Relaxed crystal structures

TlFeBr4 (Pnna), relaxed in r2SCAN+rVV10:
{"group": "Pnna", "cell": {"a": 7.701, "b": 10.029, "c": 10.079}, "sites": [["Tl", "4d", 0.1687, 0.25, 0.25], ["Fe", "4c", 0.25, 0, 0.6814], ["Br", "8e", 0.0095, 0.0482, 0.8165], ["Br", "8e", 0.166, 0.6818, 0.9497]]}

TlAlBr4 (Pnna), relaxed in r2SCAN+rVV10:
{"group": "Pnna", "cell": {"a": 7.715, "b": 10.095, "c": 10.126}, "sites": [["Tl", "4d", 0.1701, 0.25, 0.25], ["Al", "4c", 0.25, 0, 0.6829], ["Br", "8e", 0.0149, 0.0478, 0.8171], ["Br", "8e", 0.1671, 0.6774, 0.9471]]}

K3TlBr4 (Pm-3m), relaxed in r2SCAN+rVV10:
{"group": "Pm-3m", "cell": {"a": 6.557}, "sites": [["Tl", "1a", 0, 0, 0], ["K", "3c", 0, 0.5, 0.5], ["Br", "3d", 0.5, 0, 0], ["Br", "1b", 0.5, 0.5, 0.5]]}

Na4TlBr5 (I4/m), relaxed in r2SCAN+rVV10:
{"group": "I4/m", "cell": {"a": 9.569, "c": 6.159}, "sites": [["Tl", "2a", 0, 0, 0], ["Na", "8h", 0.1979, 0.392, 0], ["Br", "2b", 0, 0, 0.5], ["Br", "8h", 0.3192, 0.111, 0]]}

K3Na3Tl2Br8 (R-3m), relaxed in r2SCAN+rVV10:
{"group": "R-3m", "cell": {"a": 8.961, "c": 22.129}, "sites": [["Tl", "3a", 0, 0, 0], ["Tl", "3b", 0, 0, 0.5], ["Na", "9e", 0.5, 0, 0], ["K", "9d", 0.5, 0, 0.5], ["Br", "6c", 0, 0, 0.2579], ["Br", "18h", 0.1733, 0.3466, 0.0767]]}

KNa2TlBr4 (Imma), relaxed in r2SCAN+rVV10:
{"group": "Imma", "cell": {"a": 8.884, "b": 12.587, "c": 8.94}, "sites": [["Tl", "4a", 0, 0, 0], ["Na", "4b", 0, 0, 0.5], ["K", "4c", 0.25, 0.25, 0.25], ["Na", "4d", 0.25, 0.25, 0.75], ["Br", "4e", 0, 0.25, 0.9796], ["Br", "4e", 0, 0.25, 0.5161], ["Br", "8g", 0.25, 0.9901, 0.25]]}

KNa2TlBr4 (Imma), relaxed in r2SCAN:
{"group": "Imma", "cell": {"a": 8.975, "b": 12.712, "c": 9.025}, "sites": [["Tl", "4a", 0, 0, 0], ["Na", "4b", 0, 0, 0.5], ["K", "4c", 0.25, 0.25, 0.25], ["Na", "4d", 0.25, 0.25, 0.75], ["Br", "4e", 0, 0.25, 0.9798], ["Br", "4e", 0, 0.25, 0.5156], ["Br", "8g", 0.25, 0.9903, 0.25]]}

KNa2TlBr4 (R-3m), relaxed in r2SCAN+rVV10:
{"group": "R-3m", "cell": {"a": 4.35, "c": 44.353}, "sites": [["Tl", "3a", 0, 0, 0], ["K", "3b", 0, 0, 0.5], ["Na", "6c", 0, 0, 0.2489], ["Br", "6c", 0, 0, 0.1212], ["Br", "6c", 0, 0, 0.3814]]}

KNa2TlBr4 (Imma), relaxed in r2SCAN+rVV10:
{"group": "Imma", "cell": {"a": 8.894, "b": 8.767, "c": 12.49}, "sites": [["Tl", "4a", 0, 0, 0], ["Na", "4b", 0, 0, 0.5], ["K", "4c", 0.25, 0.25, 0.25], ["Na", "4d", 0.25, 0.25, 0.75], ["Br", "8h", 0, 0.9822, 0.261], ["Br", "8i", 0.2731, 0.25, 0.9907]]}
